Relaxed structures from a DFT study of a Si vacancy near the interface of SiO2 on Si0.75Ge0.25(110) strained to Si

They can include metastable forms and reference structures, such as a clean host or a free molecule. Learned potentials proposed many of the starting structures, and made any amorphous part.

A periodic cell (Ge48H12O146Si255, charge +1, net moment 1 μB), relaxed in HSE06:
461
Lattice="10.8886 11.5491 0 -10.8886 11.5491 0 -0.1192 0.8476 31.2664" pbc="T T T"
Si 1.537 15.649 0.516
Si 1.544 4.084 0.565
Si -2.911 6.066 0.634
Si 1.537 11.842 0.606
Si -2.892 13.701 0.57
Si 7.942 13.709 0.647
Si -2.912 17.621 0.645
Si 1.556 7.862 0.701
Si -8.138 9.881 0.736
Si 2.779 9.86 0.721
Si -9.362 11.871 0.658
Si 2.88 17.589 0.66
Si 1.475 19.447 0.677
Si 2.964 5.978 0.75
Si -4.167 8.02 0.85
Si -2.807 9.916 0.808
Si 8.07 9.932 0.813
Si -4.206 11.772 0.846
Si 2.915 13.747 0.765
Si -7.945 13.752 0.804
Si 6.69 15.678 0.845
Si 6.717 8.027 0.86
Si 6.634 11.765 0.86
Si -4.136 15.65 0.902
Si -1.253 13.754 2.247
Si 0.056 15.696 2.422
Si 0.007 0.303 2.518
Si -1.386 2.203 2.467
Si 0.034 4.115 2.46
Si -1.381 6.017 2.463
Si 0.04 11.835 2.475
Si -1.389 17.563 2.479
Ge 0.042 7.935 2.571
Si -1.319 9.918 2.597
Ge 0.014 19.5 2.586
Si -1.348 21.473 2.625
Si -6.877 9.888 2.727
Si 3.995 9.893 2.727
Si 4.017 17.577 2.711
Si 4.178 5.936 2.792
Ge -5.493 7.972 2.797
Ge 5.412 7.971 2.825
Si -5.513 11.821 2.771
Si 5.353 11.785 2.792
Si -6.803 13.744 2.829
Si 4.048 13.717 2.786
Ge 5.406 15.663 2.816
Ge -5.242 15.529 2.99
Si 1.293 4.168 4.495
Si -2.675 6.037 4.492
Si 1.199 11.848 4.531
Si 8.161 13.735 4.467
Si 1.266 15.711 4.479
Si -2.653 17.524 4.534
Si 2.71 6.028 4.604
Si 1.325 7.932 4.608
Ge -8.245 9.916 4.649
Ge -2.649 9.872 4.595
Ge 8.188 9.876 4.61
Si -9.656 11.828 4.553
Si 6.788 11.822 4.621
Ge 2.602 13.757 4.635
Si 2.659 17.597 4.603
Si 1.299 19.498 4.618
Si -4.084 7.923 4.678
Si 6.836 7.894 4.697
Ge 2.621 9.921 4.654
Si -4.266 11.585 4.695
Ge -8.273 13.752 4.66
Si 6.856 15.675 4.664
Si -3.756 15.449 4.924
Ge -1.811 13.913 6.28
Si -0.245 11.941 6.38
Si -0.044 0.262 6.517
Ge -1.428 2.186 6.481
Ge -0.022 4.168 6.495
Si 4.1 6.037 6.51
Si -1.396 6.109 6.465
Si -0.016 7.993 6.54
Ge -0.095 15.7 6.453
Si 4.069 17.588 6.498
Si -1.379 17.686 6.49
Si -5.46 7.97 6.583
Si 5.428 7.978 6.58
Si -6.828 9.879 6.577
Si -1.38 9.912 6.59
Si 4.068 9.911 6.564
Si -5.474 11.826 6.65
Si 5.452 11.812 6.556
Ge -6.831 13.79 6.616
Ge 4.063 13.76 6.581
Si -5.382 15.689 6.611
Si 5.464 15.695 6.553
Si -0.016 19.57 6.562
Si -1.383 21.459 6.589
Ge -2.774 6.069 8.421
Ge 1.218 11.892 8.378
Ge -2.782 17.631 8.434
Si 1.321 4.125 8.487
Ge 2.718 6.058 8.473
Si -4.152 8.011 8.533
Si 1.331 8.009 8.467
Si 6.732 8.027 8.533
Si -8.162 9.89 8.525
Si -2.759 9.904 8.499
Si 2.664 9.931 8.455
Si 8.133 9.914 8.5
Ge -9.557 11.83 8.481
Si -4.101 11.827 8.537
Si 6.777 11.828 8.487
Si 8.115 13.749 8.466
Si -2.819 13.783 8.471
Si 2.666 13.778 8.507
Si 1.28 15.643 8.452
Si 6.762 15.658 8.489
Ge 2.679 17.595 8.451
Si 1.331 19.559 8.484
Si -8.205 13.785 8.554
Si -4.157 15.684 8.578
Si -1.414 2.199 10.39
Si -0.026 4.096 10.412
Ge -1.356 6.073 10.397
Si 4.046 6.118 10.446
Si 0.008 8.031 10.423
Si -1.388 9.91 10.408
Si 3.976 9.903 10.436
Si -0.066 11.84 10.411
Ge 5.38 11.83 10.434
Si 10.838 11.832 10.444
Si -1.422 13.755 10.378
Si 3.977 13.758 10.448
Si -0.035 15.648 10.4
Ge 5.391 15.678 10.446
Ge -1.359 17.632 10.402
Si 4.046 17.634 10.414
Si 0.005 19.588 10.436
Si -1.392 21.465 10.414
Si -5.484 7.986 10.475
Si 5.386 8.025 10.466
Si -6.866 9.869 10.484
Ge -5.507 11.826 10.472
Si -6.898 13.767 10.485
Ge -5.516 15.705 10.518
Si 1.321 11.82 12.333
Si -2.78 13.759 12.308
Si 8.114 13.752 12.311
Si 1.3 15.661 12.34
Ge 2.657 17.625 12.345
Si 1.302 4.113 12.354
Ge -2.772 6.06 12.379
Ge 2.648 6.086 12.363
Si -4.165 7.997 12.429
Si 1.284 8.041 12.404
Si 6.71 8.02 12.423
Si -8.198 9.911 12.424
Ge -2.746 9.906 12.379
Si 2.683 9.919 12.404
Ge 8.142 9.915 12.384
Si -9.561 11.814 12.361
Si -4.125 11.847 12.414
Si 6.753 11.849 12.393
Si -8.232 13.746 12.405
Si 2.656 13.747 12.381
Si 6.76 15.65 12.4
Si -4.123 15.661 12.438
Ge -2.781 17.628 12.381
Si 1.293 19.582 12.408
Ge -1.383 2.226 14.242
Ge -1.383 13.778 14.235
Si -0.007 4.163 14.295
Si -1.373 6.073 14.301
Ge 4.084 6.08 14.334
Si -0.047 7.991 14.349
Si -5.485 11.835 14.329
Ge -0.003 11.791 14.328
Si 5.401 11.836 14.314
Si -6.846 13.73 14.304
Si 4.038 13.729 14.287
Si -5.483 15.632 14.343
Si 5.407 15.627 14.317
Si -0.011 15.718 14.282
Si -1.377 17.63 14.299
Ge 4.086 17.623 14.324
Ge 0 23.338 14.347
Si -5.477 8.043 14.389
Si 5.406 8.051 14.389
Si -6.869 9.929 14.388
Si -1.422 9.872 14.368
Si 4.011 9.934 14.374
Si -0.043 19.541 14.352
Si -1.421 21.422 14.373
Si 1.447 4.108 16.15
Si 1.442 15.659 16.137
Ge -2.825 6.062 16.189
Si 6.743 11.835 16.242
Si 2.761 13.728 16.242
Si 6.728 15.644 16.247
Ge -2.828 17.617 16.188
Si 2.713 6.046 16.268
Si -2.827 9.916 16.252
Si 8.061 9.916 16.255
Si -4.144 11.835 16.253
Si -9.543 11.857 16.329
Si 1.34 11.859 16.316
Si -8.122 13.727 16.259
Ge -2.699 13.752 16.259
Ge 8.19 13.75 16.261
Si -4.159 15.647 16.265
Si 2.714 17.593 16.259
Si -4.211 8.025 16.384
Ge 1.287 7.98 16.358
Si 6.673 8.03 16.383
Si -8.192 9.931 16.369
Si 2.692 9.934 16.359
Ge 1.289 19.529 16.361
Si -1.383 5.941 18.047
Si -1.384 17.496 18.042
Si 0.183 4.203 18.071
Si 0.18 15.754 18.059
Si -1.226 2.333 18.169
Si 4.028 5.99 18.203
Si -0.245 7.98 18.245
Si -1.49 9.979 18.158
Si -5.448 11.801 18.209
Si -0.044 11.82 18.246
Si 5.439 11.802 18.198
Si -6.782 13.734 18.205
Si 4.102 13.734 18.189
Si -1.228 13.885 18.167
Si -5.453 15.659 18.23
Si 5.434 15.657 18.215
Si 4.028 17.537 18.195
Si -0.245 19.532 18.247
Si -1.493 21.532 18.164
Si -0.041 23.367 18.252
Si -5.616 7.949 18.363
Si 5.27 7.952 18.364
Si -6.9 9.98 18.37
Si 3.987 9.982 18.361
O -2.301 5.498 19.345
O -2.304 17.053 19.338
H -7.706 13.725 19.377
H 3.177 13.726 19.359
O -2.266 14.307 19.373
O 8.624 14.301 19.376
O 1.039 4.348 19.486
O -2.374 10.123 19.544
O -4.473 11.73 19.532
O 6.416 11.737 19.521
O 1.039 15.896 19.472
O 3.106 5.972 19.561
O 8.518 10.134 19.552
O -10.044 11.589 19.617
O 0.848 11.596 19.608
O 6.38 15.647 19.569
O -4.51 15.653 19.586
O 3.105 17.519 19.552
O -7.775 10.286 19.743
O 3.113 10.286 19.734
O -4.804 7.685 19.79
O 6.08 7.696 19.794
Si -2.934 4.123 19.923
Si -2.932 15.68 19.924
Si 1.909 5.342 20.431
Si 1.909 16.885 20.42
Si 0.276 7.933 20.523
Si -3.473 10.867 20.456
Si 7.412 10.88 20.456
Si 0.277 19.476 20.524
Si -9.125 10.656 20.571
Si 1.765 10.662 20.564
O 1.017 6.563 20.994
O 1.071 9.267 20.979
O 1.018 18.103 20.99
O 1.075 20.807 20.984
H -1.04 7.965 21.184
H -1.038 19.506 21.187
Si -4.775 8.193 21.32
Si 6.109 8.206 21.323
O -4.237 9.716 21.294
O 6.646 9.73 21.293
O -2.631 4.123 21.483
O -2.811 11.896 21.506
O 8.065 11.914 21.508
O -2.619 15.688 21.481
O 2.497 4.526 21.681
O 2.496 16.058 21.664
O -8.935 11.466 21.944
O 1.962 11.471 21.936
O -6.25 8.22 22
O 4.636 8.231 22.007
O -3.893 7.218 22.286
O -3.893 18.784 22.289
O -7.812 13.657 22.568
O 3.096 13.653 22.581
O -5.94 15.517 22.573
O 4.947 15.53 22.572
Si -7.535 15.237 22.737
Si 3.354 15.239 22.732
Si -2.17 4.597 22.933
Si -2.166 16.155 22.935
O -1.7 6.153 22.993
Si -3.181 12.381 23.002
Si 7.695 12.389 23.008
O -4.272 13.56 23.006
O 6.607 13.571 23.021
O -1.708 17.714 23.01
Si -8.813 12.531 23.148
Si 2.088 12.528 23.148
O -0.936 3.71 23.446
O -0.925 15.268 23.435
Si -2.774 7.271 23.475
Si -2.783 18.834 23.486
O 0.7 1.685 23.63
Si -6.425 8.345 23.604
Si 4.46 8.342 23.612
O -2.453 8.863 23.638
O 0.713 13.24 23.622
Si -4.801 14.96 23.594
Si 6.08 14.975 23.601
O -2.464 20.425 23.66
O -3.527 4.391 23.812
O -3.854 11.162 23.786
O 7.013 11.167 23.778
O -1.845 12.822 23.764
O 9.029 12.819 23.783
O -3.523 15.93 23.81
O -7.651 9.304 23.977
O 3.221 9.284 23.988
Si -0.682 2.287 24.177
O 4.133 6.87 24.218
O -5.042 8.914 24.238
Si -0.671 13.842 24.159
O 4.117 18.429 24.218
O 2.945 4.041 24.273
O 5.835 8.923 24.254
O 2.934 15.609 24.26
Si -3.637 9.705 24.397
Si 7.237 9.721 24.41
O -8.201 11.791 24.456
O 2.688 11.777 24.455
H 0.404 9.198 24.843
H 0.419 20.743 24.798
O 0.816 21.611 24.842
O 0.811 10.063 24.865
O -3.022 6.854 25.043
Si -8.478 10.279 24.968
Si 2.408 10.27 24.98
O -5.535 14.81 25.039
O 5.34 14.838 25.043
O -3.043 18.414 25.051
Si -6.977 15.339 25.556
Si 3.891 15.359 25.551
Si 3.626 6.687 25.747
Si 3.613 18.261 25.75
O -0.754 2.541 25.784
O 2.022 6.931 25.848
O -0.751 14.095 25.766
O 2.014 18.533 25.862
O -3.257 9.901 25.953
O 7.604 9.944 25.966
O -0.571 7.157 26.144
O -0.585 18.729 26.144
O -1.794 4.888 26.344
O 4.028 5.224 26.303
Si -2.051 6.481 26.285
O -1.79 16.45 26.318
O 3.994 16.792 26.305
Si -2.06 18.041 26.285
O -7.985 10.04 26.5
O 2.914 10.034 26.507
H -4.11 12.242 26.543
H 6.635 12.257 26.49
O -7.603 14.228 26.53
O 3.259 14.241 26.513
O -6.504 7.848 26.587
O 4.375 7.83 26.594
Si 0.837 7.029 26.936
Si -1.412 15.003 26.927
Si 0.82 18.598 26.943
Si -1.396 3.447 26.959
Si -4.056 10.855 27.001
Si 6.781 10.895 27.001
O 5.348 10.233 27.244
O -5.537 10.278 27.169
Si -6.781 9.287 27.272
Si 4.092 9.256 27.298
O -2.733 7.037 27.638
O -2.763 14.375 27.577
O 8.163 14.36 27.642
O -2.735 18.577 27.648
O 1.407 12.827 27.804
O -9.489 12.859 27.819
O 0.907 5.772 27.919
O 1.068 8.305 27.885
Si 2.665 13.825 27.94
O 0.896 17.309 27.885
O 1.029 19.853 27.925
Si -8.212 13.831 27.955
O -0.377 3.598 28.212
O -0.409 15.141 28.193
O 7.522 10.916 28.435
O -3.344 10.768 28.45
O -0.976 11.958 28.559
O 9.905 12.049 28.603
O 2.208 3.633 28.719
O 2.174 15.165 28.709
O -1.178 20.998 28.733
Si 0.829 4.465 28.834
O -6.99 8.912 28.838
O -1.125 9.361 28.812
O 3.771 13.053 28.836
Si 0.8 16.008 28.807
O -3.491 4.959 28.943
O 3.862 8.858 28.859
O -7.132 13.033 28.863
Si -3.439 14.905 28.947
O -3.52 16.501 28.946
Si -3.441 6.556 28.996
Si -10.309 12.131 28.997
Si 0.583 12.083 28.969
Si 7.482 14.913 29.002
Si -3.45 18.096 29.004
O -4.942 7.157 29.089
Si 0.451 9.142 29.1
Si -1.9 10.747 29.118
Si 8.959 10.832 29.109
O -4.958 14.389 29.056
O 5.963 14.395 29.09
O -4.95 18.697 29.098
Si 0.38 20.745 29.083
O 1.175 10.588 29.171
O 1.144 22.171 29.163
Si -6.097 8.007 29.841
Si 4.781 7.979 29.864
Si -6.067 13.617 29.922
Si 4.823 13.625 29.915
O -2.577 14.427 30.24
O -2.558 6.98 30.303
O 8.327 14.476 30.328
O -2.566 18.516 30.31
O 0.605 4.855 30.39
O 0.694 12.847 30.395
O -10.167 12.885 30.427
O 0.57 16.41 30.359
O 0.644 8.438 30.541
O 3.802 18.557 30.647
O 0.493 20.087 30.552
O 3.822 6.962 30.688
O -2.013 10.888 30.719
O 8.853 10.904 30.714
O -5.337 12.473 30.801
O 5.526 12.467 30.795
O -5.355 9.005 30.872
O 5.523 8.991 30.881
H -7.302 10.746 30.873
H 3.626 10.716 30.869
O -6.865 14.594 30.933
O 4.014 14.608 30.913
H 5.595 16.574 30.997
H -5.356 16.554 31.176

A periodic cell (Ge48H12O146Si255), relaxed in HSE06:
461
Lattice="10.8886 11.5491 0 -10.8886 11.5491 0 -0.1192 0.8476 31.2664" pbc="T T T"
Si 1.529 15.644 0.532
Si 1.552 4.076 0.575
Si -2.913 6.069 0.642
Si 1.532 11.836 0.617
Si -2.9 13.687 0.579
Si 1.561 7.853 0.713
Si -8.146 9.869 0.74
Si 2.779 9.856 0.73
Si -9.357 11.866 0.665
Si 7.942 13.71 0.657
Si -2.911 17.615 0.657
Si 2.872 17.587 0.668
Si 1.468 19.445 0.676
Si 2.974 5.97 0.765
Si -2.808 9.922 0.819
Si 8.07 9.931 0.822
Si -7.934 13.745 0.816
Si 2.909 13.742 0.775
Si -4.169 8.024 0.857
Si 6.719 8.023 0.869
Si -4.227 11.766 0.86
Si 6.634 11.765 0.868
Si -4.132 15.643 0.917
Si 6.69 15.679 0.853
Si -1.265 13.741 2.259
Si 0.043 15.688 2.438
Si 0.013 0.302 2.524
Si -1.381 2.201 2.472
Si 0.038 4.114 2.465
Si -1.38 6.013 2.468
Si 0.03 11.823 2.478
Si -1.391 17.565 2.493
Ge 0.036 7.936 2.572
Si -1.335 9.909 2.62
Ge 0.015 19.497 2.592
Si -1.343 21.474 2.63
Si -6.879 9.895 2.718
Si 3.995 9.889 2.735
Si 4.017 17.579 2.713
Si 4.197 5.918 2.804
Ge -5.5 7.972 2.799
Ge 5.412 7.967 2.833
Si -5.501 11.78 2.801
Si 5.352 11.783 2.798
Si -6.773 13.717 2.829
Si 4.046 13.715 2.793
Ge 5.401 15.661 2.821
Ge -5.219 15.508 3.015
Si 1.304 4.161 4.496
Si -2.685 6.036 4.491
Si 1.19 11.85 4.533
Si 8.161 13.735 4.47
Si 1.264 15.716 4.49
Si -2.655 17.538 4.549
Si 2.714 6.028 4.606
Si 1.325 7.929 4.607
Ge -8.235 9.911 4.649
Ge -2.707 9.89 4.591
Ge 8.191 9.882 4.614
Si -9.641 11.829 4.554
Si 6.79 11.824 4.625
Ge 2.595 13.758 4.638
Si 2.657 17.598 4.604
Si 1.304 19.504 4.624
Si -4.072 7.928 4.67
Si 6.84 7.904 4.703
Ge 2.613 9.924 4.657
Si -4.099 11.812 4.65
Ge -8.252 13.751 4.658
Si 6.858 15.671 4.665
Si -3.717 15.452 4.95
Ge -1.818 13.96 6.27
Si -0.271 11.959 6.37
Si -0.035 0.269 6.515
Ge -1.422 2.191 6.481
Ge -0.017 4.175 6.492
Si 4.106 6.037 6.511
Si -1.395 6.114 6.458
Si -0.024 8.007 6.534
Ge -0.091 15.713 6.469
Si 4.072 17.597 6.498
Si -1.367 17.703 6.496
Si -5.461 7.976 6.569
Si 5.426 7.983 6.581
Si -6.809 9.901 6.576
Si -1.395 9.921 6.561
Si 4.065 9.914 6.565
Si -5.432 11.808 6.572
Si 5.449 11.815 6.557
Ge -6.799 13.767 6.611
Ge 4.061 13.764 6.582
Si -5.378 15.689 6.609
Si 5.461 15.699 6.551
Si -0.01 19.581 6.569
Si -1.376 21.47 6.591
Ge -2.774 6.077 8.414
Ge 1.204 11.903 8.364
Ge -2.781 17.636 8.433
Si 1.329 4.125 8.481
Ge 2.718 6.066 8.469
Si -4.15 8.022 8.52
Si 1.327 8.016 8.46
Si 6.734 8.033 8.532
Si -8.152 9.891 8.513
Si -2.758 9.917 8.484
Si 2.655 9.942 8.452
Si 8.135 9.92 8.499
Ge -9.546 11.833 8.478
Si -4.111 11.836 8.498
Si 6.779 11.834 8.486
Si -8.191 13.788 8.539
Si -2.818 13.788 8.464
Si 2.661 13.784 8.507
Si 8.117 13.754 8.463
Si 1.288 15.659 8.456
Si 6.764 15.664 8.486
Ge 2.685 17.605 8.453
Si 1.337 19.571 8.49
Si -4.156 15.689 8.577
Si -0.046 0.288 10.437
Si -1.411 2.203 10.387
Si -0.021 4.1 10.405
Ge -1.354 6.078 10.389
Si 4.047 6.123 10.442
Si 0.006 8.039 10.416
Si -1.392 9.917 10.397
Si 3.973 9.909 10.431
Si -0.068 11.847 10.406
Ge 5.38 11.835 10.432
Si -1.424 13.763 10.371
Si 3.976 13.764 10.444
Si -0.034 15.653 10.399
Ge 5.392 15.684 10.442
Ge -1.359 17.637 10.402
Si 4.053 17.645 10.411
Si 0.007 19.591 10.435
Si -1.388 21.47 10.412
Si -5.477 7.996 10.468
Si 5.385 8.032 10.463
Si -6.862 9.878 10.476
Ge -5.497 11.832 10.45
Si -6.894 13.769 10.477
Ge -5.516 15.711 10.515
Si 1.305 4.117 12.348
Si 1.32 11.826 12.328
Si -2.778 13.765 12.304
Si 8.116 13.757 12.307
Si 1.301 15.667 12.338
Ge 2.661 17.631 12.341
Ge -2.769 6.065 12.373
Ge 2.648 6.092 12.358
Si -4.161 8.004 12.424
Si 1.283 8.046 12.398
Si 6.71 8.025 12.421
Si -8.192 9.916 12.418
Ge -2.743 9.913 12.373
Si 2.683 9.925 12.4
Ge 8.144 9.92 12.381
Si -9.557 11.818 12.357
Si -4.125 11.853 12.401
Si 6.754 11.854 12.39
Si -8.228 13.75 12.399
Si 2.657 13.752 12.379
Si -4.123 15.666 12.435
Si 6.762 15.655 12.396
Ge -2.781 17.633 12.379
Si 1.296 19.589 12.406
Ge -1.381 2.23 14.238
Ge -1.383 13.784 14.231
Si -0.004 4.167 14.291
Si -1.372 6.077 14.297
Ge 4.084 6.084 14.33
Si -0.047 7.997 14.344
Si -5.481 11.84 14.321
Ge -0.002 11.796 14.324
Si 5.402 11.841 14.313
Si -6.845 13.733 14.3
Si 4.038 13.734 14.284
Si -5.482 15.636 14.34
Si 5.409 15.632 14.314
Si -0.009 15.723 14.281
Si -1.377 17.635 14.297
Ge 4.087 17.628 14.32
Si -0.041 19.545 14.349
Ge 0.002 23.342 14.342
Si -5.474 8.047 14.385
Si 5.407 8.055 14.387
Si -6.866 9.933 14.383
Si -1.422 9.878 14.363
Si 4.011 9.939 14.371
Si -1.419 21.427 14.37
Si 1.448 4.111 16.146
Si 1.443 15.663 16.136
Ge -2.823 6.066 16.187
Si -2.825 9.919 16.249
Si -4.143 11.838 16.248
Si 6.744 11.838 16.241
Si 2.763 13.732 16.24
Si 6.73 15.648 16.244
Ge -2.827 17.62 16.188
Si 2.715 6.049 16.265
Si 8.063 9.919 16.254
Si -9.541 11.86 16.326
Si 1.34 11.863 16.314
Si -8.121 13.73 16.255
Ge -2.698 13.755 16.256
Ge 8.192 13.754 16.258
Si -4.158 15.651 16.262
Si 2.716 17.597 16.257
Si -4.21 8.029 16.382
Ge 1.288 7.984 16.354
Si 6.673 8.033 16.383
Si -8.19 9.934 16.366
Si 2.693 9.938 16.357
Ge 1.291 19.533 16.359
Si -1.382 5.944 18.045
Si -1.383 17.498 18.041
Si 0.185 4.206 18.067
Si 0.181 15.757 18.058
Si -1.224 2.336 18.165
Si 4.029 5.992 18.201
Si -0.244 7.983 18.241
Si -1.489 9.982 18.157
Si -5.446 11.803 18.205
Si -0.042 11.824 18.244
Si 5.441 11.804 18.197
Si -6.78 13.737 18.201
Si 4.105 13.737 18.187
Si -1.228 13.887 18.164
Si -5.45 15.662 18.226
Si 5.438 15.66 18.211
Si 4.03 17.539 18.193
Si -0.244 19.534 18.245
Si -1.491 21.534 18.162
Si -0.04 23.37 18.248
Si -5.615 7.952 18.361
Si 5.271 7.955 18.363
Si -6.899 9.983 18.368
Si 3.987 9.985 18.36
O -2.296 5.5 19.347
O -2.3 17.056 19.342
H -7.702 13.727 19.375
H 3.183 13.73 19.36
O -2.263 14.309 19.375
O 8.628 14.302 19.376
O 1.04 4.349 19.484
O -2.372 10.124 19.544
O -4.472 11.731 19.53
O 6.416 11.737 19.523
O 1.038 15.898 19.473
O 3.109 5.972 19.561
O 8.521 10.137 19.553
O -10.044 11.593 19.616
O 0.848 11.599 19.609
O -4.508 15.657 19.584
O 6.383 15.65 19.567
O 3.11 17.516 19.554
O -7.773 10.29 19.743
O 3.115 10.291 19.735
O -4.806 7.686 19.791
O 6.079 7.697 19.796
Si -2.931 4.125 19.921
Si -2.93 15.682 19.923
Si 1.91 5.343 20.428
Si 1.91 16.886 20.419
Si 0.277 7.934 20.518
Si -3.473 10.867 20.454
Si 7.414 10.88 20.456
Si 0.278 19.478 20.521
Si -9.125 10.659 20.569
Si 1.765 10.663 20.562
O 1.019 6.564 20.991
O 1.072 9.268 20.976
O 1.022 18.107 20.988
O 1.075 20.81 20.981
H -1.038 7.965 21.182
H -1.035 19.506 21.188
Si -4.776 8.193 21.321
Si 6.11 8.207 21.325
O -4.238 9.717 21.294
O 6.649 9.73 21.294
O -2.633 4.123 21.482
O -2.813 11.896 21.507
O 8.065 11.915 21.51
O -2.622 15.688 21.482
O 2.495 4.526 21.68
O 2.492 16.059 21.666
O -8.939 11.467 21.943
O 1.959 11.47 21.937
O -6.251 8.221 22.003
O 4.638 8.233 22.011
O -3.893 7.218 22.287
O -3.894 18.784 22.292
O -7.817 13.657 22.57
O 3.09 13.653 22.582
O -5.943 15.515 22.572
O 4.944 15.527 22.572
Si -7.539 15.238 22.736
Si 3.35 15.238 22.733
Si -2.173 4.596 22.933
Si -2.169 16.153 22.937
O -1.703 6.151 22.994
Si -3.184 12.378 23.003
Si 7.693 12.387 23.01
O -4.275 13.558 23.007
O 6.605 13.568 23.023
O -1.71 17.711 23.014
Si -8.817 12.531 23.149
Si 2.083 12.526 23.15
O -0.941 3.708 23.448
O -0.93 15.264 23.436
Si -2.775 7.271 23.477
Si -2.784 18.832 23.49
O 0.695 1.684 23.633
Si -6.427 8.344 23.608
Si 4.461 8.342 23.616
O -2.454 8.862 23.639
O 0.708 13.236 23.625
Si -4.805 14.958 23.595
Si 6.076 14.972 23.601
O -2.463 20.423 23.663
O -3.531 4.39 23.811
O -3.858 11.159 23.786
O 7.011 11.163 23.777
O -1.849 12.82 23.767
O 9.026 12.817 23.788
O -3.527 15.928 23.81
O -7.65 9.305 23.981
O 3.224 9.286 23.992
Si -0.686 2.287 24.182
O 4.129 6.869 24.219
O -5.042 8.909 24.241
Si -0.675 13.84 24.164
O 4.111 18.428 24.219
O 2.942 4.043 24.271
O 5.837 8.919 24.259
O 2.931 15.606 24.262
Si -3.638 9.703 24.399
Si 7.238 9.719 24.414
O -8.205 11.79 24.455
O 2.687 11.777 24.456
O 0.817 21.612 24.845
H 0.403 9.2 24.88
O 0.814 10.063 24.865
H 0.413 20.745 24.851
O -3.023 6.852 25.044
Si -8.477 10.278 24.973
Si 2.41 10.27 24.985
O -5.541 14.808 25.037
O 5.336 14.835 25.043
O -3.044 18.412 25.056
Si -6.983 15.336 25.556
Si 3.888 15.356 25.554
Si 3.621 6.685 25.749
O -0.758 2.542 25.788
O 2.017 6.927 25.849
O -0.756 14.093 25.769
Si 3.61 18.258 25.752
O 2.011 18.526 25.868
O -3.255 9.899 25.953
O 7.608 9.946 25.968
O -0.574 7.155 26.149
O -0.586 18.724 26.146
O -1.798 4.886 26.348
O 4.024 5.221 26.302
Si -2.056 6.48 26.292
O -1.793 16.446 26.32
O 3.994 16.789 26.305
Si -2.062 18.037 26.291
O -7.982 10.039 26.502
O 2.916 10.033 26.511
H 6.63 12.254 26.487
O -7.611 14.223 26.524
O 3.256 14.238 26.515
O -6.506 7.847 26.584
O 4.37 7.827 26.595
H -4.107 12.236 26.554
Si 0.834 7.027 26.942
Si -1.416 15 26.933
Si -1.4 3.447 26.967
Si -4.052 10.849 27.009
Si 6.781 10.894 27.004
Si 0.816 18.594 26.951
O 5.35 10.227 27.241
O -5.533 10.271 27.171
Si -6.78 9.283 27.277
Si 4.092 9.252 27.304
O -2.74 7.038 27.64
O -2.764 14.371 27.582
O 8.161 14.357 27.649
O -2.735 18.574 27.654
O 1.407 12.824 27.807
O -9.492 12.856 27.821
O 0.905 5.77 27.923
O 1.07 8.305 27.884
Si 2.663 13.824 27.945
O 0.89 17.31 27.897
O 1.022 19.857 27.922
Si -8.214 13.826 27.955
O -0.378 3.6 28.217
O -0.408 15.14 28.194
O 7.521 10.921 28.436
O -3.337 10.755 28.454
O -0.972 11.95 28.562
O 9.903 12.05 28.609
O 2.209 3.633 28.711
O 2.173 15.167 28.707
O -1.183 21 28.731
Si 0.831 4.463 28.841
O -6.992 8.905 28.839
O -1.119 9.356 28.823
O 3.773 13.053 28.837
Si 0.798 16.005 28.818
O -3.49 4.958 28.939
O 3.866 8.855 28.863
O -7.131 13.029 28.856
O -3.516 16.497 28.945
Si -3.447 6.554 29.002
Si -10.31 12.131 29.005
Si 0.585 12.078 28.975
Si -3.442 14.899 28.955
Si 7.479 14.912 29.01
Si -3.451 18.092 29.012
O -4.951 7.147 29.088
Si 0.458 9.137 29.108
Si -1.896 10.74 29.13
Si 8.957 10.834 29.115
O -4.963 14.389 29.052
O 5.959 14.398 29.094
O -4.951 18.692 29.098
Si 0.374 20.743 29.086
O 1.181 10.584 29.172
O 1.139 22.168 29.163
Si -6.1 8.001 29.849
Si 4.784 7.975 29.873
Si -6.068 13.612 29.922
Si 4.82 13.627 29.923
O -2.583 14.418 30.246
O -2.564 6.979 30.305
O 8.323 14.475 30.334
O -2.568 18.513 30.317
O 0.614 4.852 30.396
O 0.698 12.843 30.398
O -10.163 12.887 30.43
O 0.566 16.401 30.368
O 0.661 8.429 30.544
O 0.484 20.077 30.55
O 3.824 6.96 30.694
O -2.011 10.886 30.726
O 8.848 10.902 30.718
O 3.794 18.554 30.651
O -5.336 12.467 30.792
O 5.527 12.47 30.8
O -5.351 8.999 30.868
O 5.53 8.988 30.883
H -7.316 10.737 30.871
H 3.626 10.712 30.878
O -6.871 14.59 30.926
O 4.004 14.606 30.916
H 5.6 16.569 31
H -5.357 16.553 31.195
